Relaxed structures: R-3m Pt3Te4(0001) on C2/c Ta2O5(110)

8 cells of Pt3Te4(0001) on 3 of Ta2O5(110), with [1-210] along [1-12]; the film is strained by +3.7% and −4.2% in the plane and +0.9% along its normal. The learned potential PET-MAD placed the film on the substrate, for up to three pairs of terminations. DFT then relaxed up to 6 Å on each side of the interface, with the rest of the substrate held and the rest of the film rigid, and the same atoms of each slab alone.

The interface (120 O, 24 Pt, 48 Ta and 32 Te atoms), relaxed in r2SCAN+rVV10:
224
Lattice="3.9259 6.6548 0 -12.6068 6.6548 0 0 0 43.2" pbc="T T F"
O -9.957 6.513 6.995
O -4.446 6.513 6.995
O 1.065 6.513 6.995
O -3.42 3.45 7.128
O -10.516 10.105 7.128
O -5.005 10.105 7.128
Ta -10.463 8.278 7.642
Ta -4.952 8.278 7.642
Ta 0.559 8.278 7.642
O -5.881 3.926 8.049
O -0.37 3.926 8.049
O -7.466 10.58 8.049
O 0.434 1.407 8.148
O -6.662 8.062 8.148
O -1.151 8.062 8.148
Ta -4.222 5.003 8.238
Ta 1.289 5.003 8.238
Ta -5.807 11.658 8.238
O -2.173 1.763 9.005
O -9.269 8.418 9.005
O -3.758 8.418 9.005
O -8.171 5.627 9.085
O -2.66 5.627 9.085
O 2.851 5.627 9.085
Ta -0.527 2.69 9.471
Ta -7.623 9.345 9.471
Ta -2.112 9.345 9.471
O -10.886 5.959 9.562
O -5.375 5.959 9.562
O 0.136 5.959 9.562
O -4.216 3.523 9.897
O 1.294 3.523 9.897
O -5.802 10.177 9.897
O -7.01 3.858 10.631
O -1.5 3.858 10.631
Ta -6.933 6.007 10.606
Ta -1.422 6.007 10.606
O -8.595 10.512 10.631
Ta -8.518 12.662 10.606
O -0.115 1.186 10.709
O -7.211 7.841 10.709
O -1.7 7.841 10.709
O -2.949 1.565 11.629
O -10.045 8.22 11.629
O -4.534 8.22 11.629
Ta -3.314 3.437 11.675
O -8.717 5.546 11.728
O -3.206 5.546 11.728
O 2.304 5.546 11.728
Ta -10.41 10.092 11.675
Ta -4.899 10.092 11.675
O -5.976 5.787 12.408
O -0.465 5.787 12.408
O -7.561 12.442 12.408
O -4.852 3.413 12.668
O 0.659 3.413 12.668
O -6.437 10.068 12.668
Ta -9.698 6.854 12.893
Ta -4.187 6.854 12.893
Ta 1.323 6.854 12.893
O -2.096 3.611 13.176
O -9.192 10.266 13.176
O -3.681 10.266 13.176
O -1.074 0.906 13.645
O -8.169 7.561 13.645
O -2.659 7.561 13.645
Ta -6.078 4.319 13.929
Ta -0.568 4.319 13.929
Ta -7.663 10.973 13.929
O -10.925 7.76 14.154
O -5.414 7.76 14.154
O 0.097 7.76 14.154
O -9.801 5.385 14.414
O -4.29 5.385 14.414
O 1.221 5.385 14.414
O -7.046 5.638 15.062
O -1.535 5.638 15.062
O -8.631 12.293 15.062
Ta 0.153 1.094 15.187
O -0.207 2.971 15.236
Ta -6.943 7.749 15.187
Ta -1.432 7.749 15.187
O -7.303 9.626 15.236
O -1.792 9.626 15.236
O -2.963 3.305 16.093
Ta -8.834 5.182 16.142
Ta -3.323 5.182 16.142
Ta 2.188 5.182 16.142
O -10.059 9.96 16.093
O -4.548 9.96 16.093
O -8.731 7.293 16.266
O -3.22 7.293 16.266
O 2.291 7.293 16.266
O -11.486 7.546 16.914
O -5.976 7.546 16.914
O -0.465 7.546 16.914
O -4.852 5.171 17.174
O 0.659 5.171 17.174
O -6.437 11.826 17.174
Ta -2.603 1.957 17.4
Ta -9.698 8.612 17.4
Ta -4.187 8.612 17.4
O -7.607 5.37 17.683
O -2.096 5.37 17.683
O -9.192 12.024 17.683
O -1.074 2.665 18.152
O -8.169 9.319 18.152
O -2.659 9.319 18.152
Ta -6.078 6.077 18.436
Ta -0.568 6.077 18.436
Ta -7.663 12.732 18.436
O -3.829 2.863 18.661
O 1.682 2.863 18.661
O -5.414 9.518 18.661
O -9.801 7.143 18.921
O -4.29 7.143 18.921
O 1.221 7.143 18.921
O 0.04 0.733 19.588
O -7.055 7.395 19.587
O -1.542 7.391 19.587
Ta 0.148 2.85 19.666
Ta -5.368 2.856 19.658
O -5.731 4.727 19.728
O -0.22 4.723 19.724
Ta -6.953 9.511 19.666
O -7.318 11.383 19.729
O -8.529 5.077 20.632
O -3.036 5.066 20.644
O -1.657 2.417 20.714
O 2.466 5.056 20.673
Ta -8.822 6.914 20.695
Ta -3.307 6.906 20.688
Ta 2.195 6.896 20.691
O -8.762 9.088 20.73
O -3.24 9.076 20.707
O -4.462 2.745 21.426
O 1.05 2.715 21.434
O -6.039 9.394 21.422
O -10.385 6.955 21.728
O -4.868 6.966 21.719
O 0.635 6.974 21.711
Ta -2.651 3.554 21.875
Ta -9.749 10.218 21.925
Ta -4.212 10.23 21.877
O -0.514 0.582 22.215
O -7.603 7.267 22.213
O -2.095 7.255 22.211
O -6.544 4.461 22.503
O -1.027 4.46 22.458
O -8.135 11.108 22.522
Ta -11.554 7.857 23.046
Ta -6.022 7.88 23.036
Ta -0.526 7.876 23.047
O -5.276 11.477 23.179
O -2.787 2.315 23.299
O -3.651 4.808 23.252
O 1.784 4.768 23.278
O -9.903 8.955 23.331
O -4.372 8.987 23.3
Ta 0.107 4.535 23.877
Ta -5.311 4.57 23.868
Ta -6.897 11.221 23.871
O 0.22 2.64 24.209
O -6.823 9.34 24.231
O -1.321 9.328 24.21
O -11.328 6.415 24.346
O -5.811 6.448 24.3
O -0.295 6.441 24.301
Te -3.175 7.934 26.694
Te 0.984 7.965 26.734
Te -9.464 11.282 26.731
Te -5.134 4.637 26.838
Te -0.959 4.628 26.78
Te -7.326 7.923 26.822
Te -5.414 11.291 26.759
Te -11.425 7.979 26.852
Pt -1.097 6.952 27.939
Pt -3.309 10.23 27.931
Pt -3.041 3.583 27.968
Pt 1.09 3.613 28.025
Pt -9.388 6.907 28.017
Pt -5.217 6.949 27.988
Pt 3.021 6.919 27.961
Pt -7.442 10.232 28.011
Pt -0.982 2.535 29.444
Pt -7.29 5.867 29.437
Pt -3.142 5.892 29.43
Pt 0.967 5.913 29.446
Pt -5.337 9.202 29.444
Pt -1.203 9.212 29.404
Pt -9.476 9.178 29.482
Pt -7.532 12.527 29.462
Te -3.252 8.186 30.641
Te -5.211 4.848 30.659
Te -1.085 4.845 30.655
Te -11.543 8.158 30.711
Te -7.388 8.159 30.685
Te 0.859 8.201 30.658
Te -9.587 11.488 30.683
Te -5.434 11.496 30.67
Te -3.231 3.829 33.331
Te 0.902 3.829 33.331
Te -9.535 7.156 33.331
Te -5.402 7.157 33.331
Te -1.268 7.156 33.331
Te 2.865 7.156 33.331
Te -7.572 10.484 33.331
Te -3.439 10.484 33.331
Pt -1.158 2.777 34.725
Pt -7.461 6.104 34.725
Pt -3.328 6.104 34.725
Pt 0.805 6.104 34.725
Pt -9.631 9.432 34.725
Pt -5.498 9.432 34.725
Pt -1.365 9.432 34.725
Pt -7.668 12.759 34.725
Te -3.219 1.722 36.139
Te 0.914 1.722 36.139
Te -9.522 5.049 36.139
Te -5.389 5.049 36.139
Te -1.256 5.049 36.139
Te 2.877 5.049 36.139
Te -7.559 8.377 36.139
Te -3.426 8.377 36.139

The strained slab of R-3m Pt3Te4(0001) alone (24 Pt and 32 Te atoms), relaxed in r2SCAN+rVV10:
56
Lattice="3.9259 6.6548 0 -12.6068 6.6548 0 0 0 23.04" pbc="T T F"
Te -5.11 4.623 6.838
Te -0.977 4.623 6.838
Te -11.414 7.95 6.838
Te -7.28 7.95 6.838
Te -3.147 7.95 6.838
Te 0.986 7.95 6.838
Te -9.451 11.277 6.838
Te -5.317 11.277 6.838
Pt -3.045 3.596 8.051
Pt 1.088 3.596 8.051
Pt -9.348 6.923 8.051
Pt -5.215 6.923 8.051
Pt -1.082 6.923 8.051
Pt 3.051 6.923 8.051
Pt -7.385 10.251 8.051
Pt -3.252 10.251 8.051
Pt -0.968 2.545 9.516
Pt -7.271 5.872 9.516
Pt -3.138 5.872 9.516
Pt 0.995 5.872 9.516
Pt -9.441 9.199 9.516
Pt -5.308 9.199 9.516
Pt -1.175 9.199 9.516
Pt -7.479 12.527 9.516
Te -5.2 4.84 10.744
Te -1.067 4.84 10.745
Te -11.504 8.167 10.744
Te -7.371 8.167 10.744
Te -3.237 8.167 10.744
Te 0.896 8.167 10.745
Te -9.541 11.494 10.744
Te -5.408 11.494 10.745
Te -3.16 3.809 13.435
Te 0.973 3.809 13.435
Te -9.463 7.136 13.435
Te -5.33 7.136 13.435
Te -1.197 7.136 13.435
Te 2.936 7.136 13.435
Te -7.5 10.464 13.435
Te -3.367 10.464 13.435
Pt -5.219 2.756 14.829
Pt -1.086 2.756 14.829
Pt -11.523 6.084 14.829
Pt -7.39 6.084 14.829
Pt -3.256 6.084 14.829
Pt 0.877 6.084 14.829
Pt -9.56 9.411 14.829
Pt -5.427 9.411 14.829
Te -3.147 1.702 16.243
Te 0.986 1.702 16.243
Te -9.451 5.029 16.243
Te -5.318 5.029 16.243
Te -1.184 5.029 16.243
Te 2.949 5.029 16.243
Te -7.488 8.356 16.243
Te -3.355 8.356 16.243

The interface (120 O, 24 Pt, 48 Ta and 32 Te atoms), relaxed in r2SCAN+rVV10:
224
Lattice="3.9259 6.6548 0 -12.6068 6.6548 0 0 0 43.2" pbc="T T F"
O -9.957 6.513 7.012
O -4.446 6.513 7.012
O 1.065 6.513 7.012
O -3.42 3.45 7.145
O -10.516 10.105 7.145
O -5.005 10.105 7.145
Ta -10.463 8.278 7.659
Ta -4.952 8.278 7.659
Ta 0.559 8.278 7.659
O -5.881 3.926 8.066
O -0.37 3.926 8.066
O -7.466 10.58 8.066
O 0.434 1.407 8.165
O -6.662 8.062 8.165
O -1.151 8.062 8.165
Ta -4.222 5.003 8.255
Ta 1.289 5.003 8.255
Ta -5.807 11.658 8.255
O -2.173 1.763 9.022
O -9.269 8.418 9.022
O -3.758 8.418 9.022
O -8.171 5.627 9.102
O -2.66 5.627 9.102
O 2.851 5.627 9.102
Ta -0.527 2.69 9.488
Ta -7.623 9.345 9.488
Ta -2.112 9.345 9.488
O -10.886 5.959 9.579
O -5.375 5.959 9.579
O 0.136 5.959 9.579
O -4.216 3.523 9.915
O 1.294 3.523 9.915
O -5.802 10.177 9.915
O -7.01 3.858 10.649
O -1.5 3.858 10.649
Ta -6.933 6.007 10.623
Ta -1.422 6.007 10.623
O -8.595 10.512 10.649
Ta -8.518 12.662 10.623
O -0.115 1.186 10.726
O -7.211 7.841 10.726
O -1.7 7.841 10.726
O -2.949 1.565 11.646
O -10.045 8.22 11.646
O -4.534 8.22 11.646
Ta -3.314 3.437 11.692
O -8.717 5.546 11.745
O -3.206 5.546 11.745
O 2.304 5.546 11.745
Ta -10.41 10.092 11.692
Ta -4.899 10.092 11.692
O -5.976 5.787 12.425
O -0.465 5.787 12.425
O -7.561 12.442 12.425
O -4.852 3.413 12.685
O 0.659 3.413 12.685
O -6.437 10.068 12.685
Ta -9.698 6.854 12.91
Ta -4.187 6.854 12.91
Ta 1.323 6.854 12.91
O -2.096 3.611 13.194
O -9.192 10.266 13.194
O -3.681 10.266 13.194
O -1.074 0.906 13.663
O -8.169 7.561 13.663
O -2.659 7.561 13.663
Ta -6.078 4.319 13.946
Ta -0.568 4.319 13.946
Ta -7.663 10.973 13.946
O -10.925 7.76 14.171
O -5.414 7.76 14.171
O 0.097 7.76 14.171
O -9.801 5.385 14.431
O -4.29 5.385 14.431
O 1.221 5.385 14.431
O -7.046 5.638 15.079
O -1.535 5.638 15.079
O -8.631 12.293 15.079
Ta 0.153 1.094 15.204
Ta -6.943 7.749 15.204
Ta -1.432 7.749 15.204
O -0.207 2.971 15.253
O -7.303 9.626 15.253
O -1.792 9.626 15.253
O -2.963 3.305 16.11
O -10.059 9.96 16.11
O -4.548 9.96 16.11
Ta -8.834 5.182 16.159
Ta -3.323 5.182 16.159
Ta 2.188 5.182 16.159
O -8.731 7.293 16.284
O -3.22 7.293 16.284
O 2.291 7.293 16.284
O -11.486 7.546 16.932
O -5.976 7.546 16.932
O -0.465 7.546 16.932
O -4.852 5.171 17.192
O 0.659 5.171 17.192
O -6.437 11.826 17.192
Ta -2.603 1.957 17.417
Ta -9.698 8.612 17.417
Ta -4.187 8.612 17.417
O -7.607 5.37 17.701
O -2.096 5.37 17.701
O -9.192 12.024 17.701
O -1.074 2.665 18.17
O -8.169 9.319 18.17
O -2.659 9.319 18.17
Ta -6.078 6.077 18.453
Ta -0.568 6.077 18.453
Ta -7.663 12.732 18.453
O -3.829 2.863 18.678
O 1.682 2.863 18.678
O -5.414 9.518 18.678
O -9.801 7.143 18.938
O -4.29 7.143 18.938
O 1.221 7.143 18.938
O 0.042 0.741 19.605
O -7.055 7.39 19.604
O -1.547 7.388 19.605
Ta -5.364 2.85 19.683
Ta 0.142 2.857 19.683
O -5.732 4.723 19.741
O -0.223 4.729 19.746
Ta -6.953 9.509 19.675
O -7.317 11.381 19.744
O 2.49 5.08 20.648
O -1.664 2.436 20.749
O -8.552 5.064 20.666
O -3.047 5.06 20.687
Ta -8.82 6.903 20.707
Ta -3.319 6.899 20.71
Ta 2.203 6.919 20.713
O -8.75 9.077 20.727
O -3.244 9.074 20.733
O -4.458 2.718 21.447
O 1.058 2.744 21.44
O -6.046 9.395 21.44
O -10.378 6.97 21.744
O -4.878 6.97 21.737
O 0.639 6.961 21.741
Ta -2.652 3.569 21.942
Ta -9.726 10.232 21.889
Ta -4.242 10.206 21.898
O -0.502 0.614 22.235
O -2.1 7.242 22.231
O -7.608 7.251 22.226
O -6.542 4.462 22.476
O -1.039 4.464 22.53
O -8.132 11.137 22.507
Ta -11.531 7.887 23.063
Ta -6.044 7.87 23.07
Ta -0.531 7.866 23.057
O 1.829 4.829 23.202
O -2.805 2.308 23.345
O -3.736 4.776 23.29
O -9.883 8.996 23.318
O -4.379 8.967 23.32
O -5.244 11.457 23.276
Ta -5.41 4.542 23.895
Ta 0.202 4.577 23.878
Ta -6.912 11.23 23.878
O 0.265 2.694 24.238
O -6.849 9.33 24.195
O -1.361 9.304 24.218
O -5.841 6.437 24.345
O -0.3 6.424 24.348
O -11.305 6.463 24.344
Te -8.819 7.862 26.7
Te -0.408 1.182 26.786
Te -6.599 4.483 26.79
Te -2.474 4.516 26.795
Te 1.552 4.533 26.798
Te -4.635 7.883 26.792
Te -6.885 11.163 26.841
Te -0.554 7.871 26.894
Pt -8.73 5.606 28.127
Pt -10.92 8.887 28.13
Pt -2.416 2.261 28.239
Pt -4.572 5.597 28.173
Pt -0.46 5.594 28.243
Pt -6.77 8.886 28.152
Pt -2.622 8.917 28.241
Pt -8.96 12.246 28.177
Te -6.679 6.642 29.523
Te -10.812 6.651 29.523
Te -8.871 9.935 29.55
Te -4.49 3.339 29.611
Te -0.346 3.299 29.6
Te -2.55 6.651 29.591
Te 1.602 6.65 29.597
Te -4.737 9.985 29.57
Te -0.191 0.991 32.218
Te -6.494 4.319 32.218
Te -2.361 4.318 32.218
Te 1.772 4.318 32.218
Te -8.664 7.646 32.218
Te -4.531 7.646 32.218
Te -0.398 7.646 32.218
Te -6.701 10.973 32.218
Pt -2.259 2.024 33.453
Pt -8.563 5.351 33.453
Pt -4.43 5.351 33.453
Pt -0.296 5.351 33.453
Pt -10.733 8.678 33.453
Pt -6.6 8.678 33.453
Pt -2.467 8.678 33.453
Pt -8.77 12.006 33.453
Pt -4.337 3.07 34.926
Pt -0.204 3.07 34.926
Pt -10.641 6.397 34.926
Pt -6.507 6.397 34.926
Pt -2.374 6.397 34.926
Pt 1.759 6.397 34.926
Pt -8.678 9.724 34.926
Pt -4.544 9.724 34.926
Te -0.099 0.768 36.139
Te -6.403 4.096 36.139
Te -2.27 4.096 36.139
Te 1.864 4.096 36.139
Te -8.573 7.423 36.139
Te -4.44 7.423 36.139
Te -0.307 7.423 36.139
Te -6.61 10.75 36.139

The strained slab of R-3m Pt3Te4(0001) alone (24 Pt and 32 Te atoms), relaxed in r2SCAN+rVV10:
56
Lattice="3.9259 6.6548 0 -12.6068 6.6548 0 0 0 23.04" pbc="T T F"
Te -0.364 1.214 6.858
Te -6.668 4.541 6.858
Te -2.534 4.542 6.858
Te 1.599 4.541 6.857
Te -8.838 7.869 6.858
Te -4.705 7.869 6.858
Te -0.572 7.869 6.858
Te -6.875 11.196 6.857
Pt -2.442 2.27 8.252
Pt -8.746 5.597 8.253
Pt -4.612 5.597 8.253
Pt -0.479 5.597 8.253
Pt -10.916 8.925 8.252
Pt -6.783 8.925 8.252
Pt -2.65 8.925 8.253
Pt -8.953 12.252 8.252
Te -4.524 3.331 9.634
Te -0.391 3.331 9.634
Te -10.828 6.659 9.634
Te -6.694 6.659 9.634
Te -2.561 6.658 9.634
Te 1.572 6.658 9.634
Te -8.864 9.985 9.634
Te -4.731 9.986 9.634
Te -0.243 1.032 12.322
Te -6.547 4.36 12.322
Te -2.413 4.36 12.322
Te 1.72 4.36 12.322
Te -8.717 7.687 12.322
Te -4.584 7.687 12.322
Te -0.451 7.687 12.322
Te -6.754 11.014 12.322
Pt -2.312 2.065 13.557
Pt -8.616 5.392 13.557
Pt -4.482 5.392 13.557
Pt -0.349 5.392 13.557
Pt -10.786 8.72 13.557
Pt -6.653 8.719 13.557
Pt -2.519 8.719 13.557
Pt -8.823 12.047 13.557
Pt -4.39 3.111 15.029
Pt -0.257 3.111 15.029
Pt -10.693 6.438 15.029
Pt -6.56 6.438 15.029
Pt -2.427 6.438 15.029
Pt 1.706 6.438 15.029
Pt -8.73 9.765 15.029
Pt -4.597 9.765 15.029
Te -0.152 0.809 16.242
Te -6.456 4.137 16.242
Te -2.322 4.137 16.242
Te 1.811 4.137 16.242
Te -8.626 7.464 16.242
Te -4.493 7.464 16.242
Te -0.359 7.464 16.242
Te -6.663 10.792 16.242
